Relaxed structures: Fm-3m Au(111) on I4/mmm Ca4Bi2O(001)

15 cells of Au(111) on 5 of Ca4Bi2O(001), with [31-4] along [2-10]; the film is strained by +2.7% and −1.2% in the plane and −1.1% along its normal. The learned potential PET-MAD placed the film on the substrate, for up to three pairs of terminations. DFT then relaxed up to 6 Å on each side of the interface, with the rest of the substrate held and the rest of the film rigid, and the same atoms of each slab alone.

The interface (Au75Bi30Ca60O15), relaxed in r2SCAN+rVV10:
180
Lattice="4.7218 9.4436 0 -9.4436 4.7218 0 0 0 48" pbc="T T F"
Ca -4.724 4.722 7.185
Ca -0.003 4.722 7.185
Ca -4.724 9.444 7.185
Ca -0.003 9.444 7.185
Ca 4.719 9.444 7.185
Bi -2.367 2.361 7.328
Bi -7.089 7.083 7.328
Bi -2.367 7.083 7.328
Bi 2.355 7.083 7.328
Bi -2.367 11.805 7.328
O -4.723 4.72 9.646
O -0.001 4.72 9.646
O -4.723 9.442 9.646
O -0.001 9.442 9.646
O 4.721 9.442 9.646
Ca -0.001 2.36 9.711
Ca -7.085 4.721 9.71
Ca -2.363 4.721 9.71
Ca 2.358 4.721 9.71
Ca -4.722 7.082 9.711
Ca -0.001 7.082 9.711
Ca -2.363 9.443 9.71
Ca 2.358 9.443 9.71
Ca -4.722 11.803 9.711
Ca -0.001 11.803 9.711
Bi -2.361 2.361 12.029
Bi -7.083 7.083 12.029
Bi -2.361 7.083 12.029
Bi 2.361 7.083 12.029
Bi -2.361 11.805 12.029
Ca 0 0 12.4
Ca -4.722 4.722 12.4
Ca 0 4.722 12.4
Ca -4.722 9.444 12.4
Ca 0 9.444 12.4
Ca -2.361 2.361 15.258
Ca -7.083 7.083 15.258
Ca -2.361 7.083 15.258
Ca 2.361 7.083 15.258
Ca -2.361 11.805 15.258
Bi 0 0 15.63
Bi -4.722 4.722 15.63
Bi 0 4.722 15.63
Bi -4.722 9.444 15.63
Bi 0 9.444 15.63
Ca -4.722 2.361 17.946
O -2.361 2.361 17.946
Ca 0 2.361 17.946
Ca -7.083 4.722 17.946
Ca -2.361 4.722 17.946
Ca 2.361 4.722 17.946
O -7.083 7.083 17.946
Ca -4.722 7.083 17.946
O -2.361 7.083 17.946
Ca 0 7.083 17.946
O 2.361 7.083 17.946
Ca -2.361 9.444 17.946
Ca 2.361 9.444 17.946
Ca -4.722 11.805 17.946
O -2.361 11.805 17.946
Bi 0 0 20.262
Bi -4.722 4.722 20.262
Bi 0 4.722 20.262
Bi -4.722 9.444 20.262
Bi 0 9.444 20.262
Ca -2.361 2.361 20.634
Ca -7.083 7.083 20.634
Ca -2.361 7.083 20.634
Ca 2.361 7.083 20.634
Ca -2.361 11.805 20.634
Ca 0 0 23.491
Ca -4.722 4.722 23.491
Ca 0 4.722 23.491
Ca -4.722 9.444 23.491
Ca 0 9.444 23.491
Bi -2.361 2.361 23.863
Bi -7.083 7.083 23.863
Bi -2.361 7.083 23.863
Bi 2.361 7.083 23.863
Bi -2.361 11.805 23.863
O -0.006 0.007 26.05
O -0.001 4.723 26.047
O -4.719 9.449 26.034
Ca -0.003 2.366 26.124
Ca -7.086 4.722 26.131
O -4.723 4.715 26.05
Ca -2.365 4.721 26.132
Ca -4.721 7.084 26.129
Ca 0.002 7.079 26.125
Ca -7.077 9.444 26.129
Ca -2.361 9.444 26.129
O 0.004 9.439 26.053
Ca 2.361 9.445 26.132
Ca -4.719 11.809 26.132
Ca -0.004 11.799 26.137
Bi -7.076 7.101 28.416
Bi -2.366 7.066 28.433
Bi -2.368 2.359 28.472
Bi 2.365 7.085 28.453
Bi -2.364 11.808 28.492
Ca -0.009 0.056 28.849
Ca 0.002 4.719 28.848
Ca -4.744 4.707 28.858
Ca 0.001 9.389 28.851
Ca -4.7 9.467 28.87
Au -3.328 2.994 31.241
Au -7.113 6.335 31.21
Au 3.312 6.621 31.214
Au -2.349 8.003 31.198
Au -0.498 2.278 31.262
Au -6.156 3.538 31.324
Au 0.482 7.341 31.294
Au 2.356 9.519 31.329
Au -3.293 10.794 31.286
Au 1.407 4.458 31.445
Au -1.414 5.142 31.424
Au -4.237 5.801 31.481
Au -5.204 8.514 31.518
Au -0.455 10.198 31.528
Au -4.268 13.57 31.549
Au -2.099 1.762 33.695
Au -0.209 3.947 33.735
Au -3.023 4.581 33.743
Au -5.928 5.242 33.691
Au -8.721 5.902 33.705
Au 1.683 6.171 33.718
Au -1.124 6.836 33.706
Au 3.553 8.356 33.749
Au 0.764 8.985 33.742
Au -2.131 9.615 33.712
Au -4.943 10.327 33.673
Au -0.167 11.886 33.737
Au -3.932 7.423 33.779
Au -6.809 8.035 33.775
Au -2.993 12.43 33.77
Au -0.854 0.599 36.054
Au 1.035 2.803 36.054
Au -1.798 3.432 36.054
Au -4.631 4.062 36.054
Au -7.464 4.691 36.054
Au 0.091 5.636 36.054
Au -2.742 6.265 36.054
Au -5.575 6.895 36.054
Au 1.98 7.839 36.054
Au -0.854 8.469 36.054
Au -3.687 9.098 36.054
Au -6.52 9.728 36.054
Au 1.035 10.672 36.054
Au -1.798 11.302 36.054
Au -4.631 11.931 36.054
Au -0.551 2.271 38.396
Au -3.384 2.901 38.396
Au -6.217 3.53 38.396
Au 1.338 4.475 38.396
Au -1.495 5.104 38.396
Au -4.328 5.734 38.396
Au -7.161 6.363 38.396
Au 3.227 6.678 38.396
Au 0.394 7.308 38.396
Au -2.439 7.937 38.396
Au -5.272 8.567 38.396
Au 2.282 9.511 38.396
Au -0.551 10.141 38.396
Au -3.384 10.771 38.396
Au -4.328 13.604 38.396
Au -2.133 1.746 40.791
Au -0.244 3.949 40.791
Au -3.077 4.579 40.791
Au -5.911 5.208 40.791
Au -8.744 5.838 40.791
Au 1.644 6.153 40.791
Au -1.189 6.782 40.791
Au -4.022 7.412 40.791
Au -6.855 8.041 40.791
Au 3.533 8.356 40.791
Au 0.7 8.986 40.791
Au -2.133 9.615 40.791
Au -4.966 10.245 40.791
Au -0.244 11.819 40.791
Au -3.077 12.448 40.791

The strained slab of Fm-3m Au(111) alone (Au75), relaxed in r2SCAN+rVV10:
75
Lattice="4.7218 9.4436 0 -9.4436 4.7218 0 0 0 23.04" pbc="T T F"
Au -0.497 2.297 6.829
Au -3.33 2.926 6.828
Au -6.163 3.555 6.828
Au 1.392 4.5 6.831
Au -1.442 5.131 6.829
Au -4.275 5.759 6.828
Au -7.109 6.387 6.829
Au 3.281 6.703 6.829
Au 0.447 7.334 6.829
Au -2.386 7.963 6.828
Au -5.219 8.592 6.829
Au 2.336 9.537 6.829
Au -0.497 10.166 6.828
Au -3.33 10.795 6.828
Au -4.274 13.626 6.828
Au -2.103 1.761 9.2
Au -0.214 3.964 9.2
Au -3.048 4.593 9.2
Au -5.88 5.222 9.2
Au -8.714 5.852 9.199
Au 1.674 6.169 9.2
Au -1.159 6.797 9.2
Au -3.991 7.426 9.2
Au -6.824 8.054 9.2
Au 3.564 8.371 9.2
Au 0.73 9.001 9.2
Au -2.103 9.63 9.2
Au -4.937 10.259 9.2
Au -0.215 11.833 9.2
Au -3.047 12.463 9.2
Au -0.865 0.599 11.523
Au 1.024 2.802 11.523
Au -1.81 3.432 11.523
Au -4.643 4.061 11.523
Au -7.476 4.691 11.523
Au 0.079 5.635 11.523
Au -2.754 6.265 11.523
Au -5.587 6.894 11.523
Au 1.968 7.839 11.523
Au -0.865 8.469 11.523
Au -3.698 9.098 11.523
Au -6.532 9.728 11.523
Au 1.023 10.672 11.523
Au -1.81 11.302 11.523
Au -4.643 11.931 11.523
Au -0.562 2.271 13.865
Au -3.396 2.9 13.865
Au -6.229 3.53 13.865
Au 1.326 4.474 13.865
Au -1.507 5.104 13.865
Au -4.34 5.734 13.865
Au -7.173 6.363 13.865
Au 3.215 6.678 13.865
Au 0.382 7.307 13.865
Au -2.451 7.937 13.865
Au -5.284 8.567 13.865
Au 2.271 9.511 13.865
Au -0.562 10.14 13.865
Au -3.396 10.77 13.865
Au -4.34 13.603 13.865
Au -2.145 1.745 16.261
Au -0.256 3.949 16.261
Au -3.089 4.578 16.261
Au -5.922 5.208 16.261
Au -8.755 5.838 16.261
Au 1.633 6.152 16.261
Au -1.201 6.782 16.261
Au -4.034 7.412 16.261
Au -6.867 8.041 16.261
Au 3.521 8.356 16.261
Au 0.688 8.985 16.261
Au -2.145 9.615 16.261
Au -4.978 10.245 16.261
Au -0.256 11.819 16.261
Au -3.089 12.448 16.261
